Relaxed structures: SrFI on WS2

In the stack, the two sheets are strained by up to about 3% to share a cell.

The stack (F12I12S24Sr12W12), relaxed in r2SCAN+rVV10:
72
Lattice="9.468 0 0 -3.4681 11.1513 0 0 0 26.7982" pbc="T T F"
S 1.553 0.931 7.004
S 4.712 0.931 7.003
S 7.867 0.931 7.007
S -0.101 3.72 7.006
S 3.053 3.719 7.005
S 6.212 3.717 7.003
S -1.756 6.507 7.006
S 1.4 6.506 7.007
S 4.553 6.506 7.005
S -0.256 9.292 7.005
S 2.899 9.295 7.006
S 6.055 9.294 7.003
W 1.494 2.783 8.565
W 4.649 2.784 8.559
W 7.807 2.784 8.565
W -0.162 5.572 8.565
W 2.994 5.571 8.566
W 6.15 5.571 8.561
W -1.817 8.358 8.563
W 1.339 8.359 8.565
W 4.495 8.36 8.563
W -0.318 11.146 8.559
W 2.838 11.147 8.565
W 5.994 11.147 8.563
S 1.557 0.928 10.117
S 4.709 0.936 10.114
S 7.867 0.932 10.128
S -0.101 3.72 10.125
S 3.056 3.717 10.125
S 6.207 3.718 10.115
S -1.76 6.506 10.123
S 1.4 6.507 10.125
S 4.558 6.508 10.121
S -0.257 9.297 10.122
S 2.898 9.295 10.126
S 6.059 9.294 10.115
I 5.045 0.166 13.798
I 1.31 2.033 13.794
I 7.048 3.888 13.797
I 3.308 5.745 13.792
I -0.423 7.604 13.791
I 5.306 9.463 13.799
Sr 7.911 1.1 15.448
Sr 4.177 2.958 15.448
Sr 0.443 4.817 15.448
Sr 6.177 6.675 15.448
Sr 2.443 8.534 15.448
Sr -1.291 10.392 15.449
F 0.309 0.171 16.801
F 3.177 1.1 16.797
F 6.044 2.028 16.802
F -0.558 2.958 16.797
F 2.31 3.887 16.802
F 5.177 4.816 16.797
F -1.425 5.747 16.801
F 1.443 6.675 16.798
F 4.31 7.603 16.802
F -2.292 8.534 16.796
F 0.576 9.463 16.802
F 3.443 10.392 16.798
Sr 5.044 0.17 18.149
Sr 1.31 2.029 18.149
Sr 7.044 3.887 18.149
Sr 3.31 5.746 18.149
Sr -0.424 7.604 18.149
Sr 5.31 9.463 18.149
I 7.911 1.1 19.802
I 4.177 2.958 19.802
I 0.443 4.817 19.802
I 6.177 6.675 19.802
I 2.443 8.534 19.802
I -1.291 10.392 19.802
